Relaxed point defects in Fe2O3 (R-3c)

Each is one defect in a periodic cell, named by the atoms that it adds and removes. Nearby atoms may have rearranged, and its site needn't be the most stable one. Unless it was free, the lattice is the bulk crystal's, which may come from another functional.

One Fe vacancy (Fe31O48, net moment 2 μB), relaxed in r2SCAN+U:
79
Lattice="5.0481 8.7436 0 5.0481 -8.7436 0 0 5.829 -9.19" pbc="T T T"
Fe 5.066 -0.021 -8.88
Fe 2.497 4.367 -8.88
Fe 7.582 4.398 -8.88
Fe 5.048 8.744 -8.863
O 6.043 -1.471 -8.059
O 3.279 -0.094 -8.097
O 5.808 1.58 -8.061
O 3.512 2.924 -8.061
O 8.539 2.887 -8.097
O 0.753 4.247 -8.059
O 5.825 4.24 -8.061
O 3.327 5.952 -8.097
O 8.35 5.969 -8.059
O 6.025 7.289 -8.064
O 3.3 8.626 -8.064
O 5.82 10.317 -8.064
Fe 2.543 1.465 -7.204
Fe 7.556 1.47 -7.204
Fe 5.046 5.809 -7.204
Fe 5.049 -2.914 -7.017
Fe 5.048 2.915 -6.579
Fe 2.537 7.306 -6.624
Fe 7.55 7.288 -6.624
Fe 5.059 11.638 -6.624
O 4.225 -1.518 -5.857
O 9.299 4.418 -5.857
O 1.621 5.844 -5.857
O 4.296 7.164 -5.769
O 6.792 8.882 -5.77
O 4.057 10.185 -5.769
O 6.786 0.115 -5.747
O 4.068 1.453 -5.738
O 1.755 2.81 -5.747
O 6.804 2.796 -5.738
O 4.273 4.495 -5.738
O 6.604 5.819 -5.747
Fe 5.015 -0.132 -4.92
Fe 7.703 4.41 -4.92
Fe 2.426 4.467 -4.92
Fe 5.049 8.744 -4.91
Fe 2.529 1.48 -4.331
Fe 7.551 1.45 -4.331
Fe 5.065 5.814 -4.331
O 3.499 -0.003 -3.471
O 8.551 0.003 -3.458
O 0.775 1.337 -3.458
O 8.35 3.032 -3.47
O 3.296 5.715 -3.47
O 5.819 7.404 -3.458
O 5.812 1.366 -3.412
O 3.325 3.028 -3.412
O 6.008 4.35 -3.412
O 6.2 -4.476 -3.33
O 3.12 -3.131 -3.33
O 5.825 -1.136 -3.331
Fe 5.023 -5.826 -2.605
Fe 7.583 -1.481 -2.605
Fe 2.54 -1.436 -2.605
Fe 5.048 2.915 -2.585
Fe 5.097 0.008 -2.061
Fe 2.507 4.327 -2.06
Fe 7.542 4.41 -2.06
Fe 5.048 8.744 -2.036
O 4.234 -4.484 -1.192
O 6.815 -2.835 -1.192
O 4.096 -1.424 -1.193
O 1.757 -0.14 -1.174
O 4.335 1.523 -1.183
O 9.34 1.591 -1.174
O 6.611 2.993 -1.183
O 4.199 4.229 -1.183
O 4.049 7.293 -1.174
O 6.802 -0.103 -1.132
O 1.558 2.905 -1.132
O 6.785 5.942 -1.133
Fe 5.048 -2.914 -0.347
Fe 2.523 1.425 -0.303
Fe 7.601 1.472 -0.302
Fe 5.021 5.847 -0.302
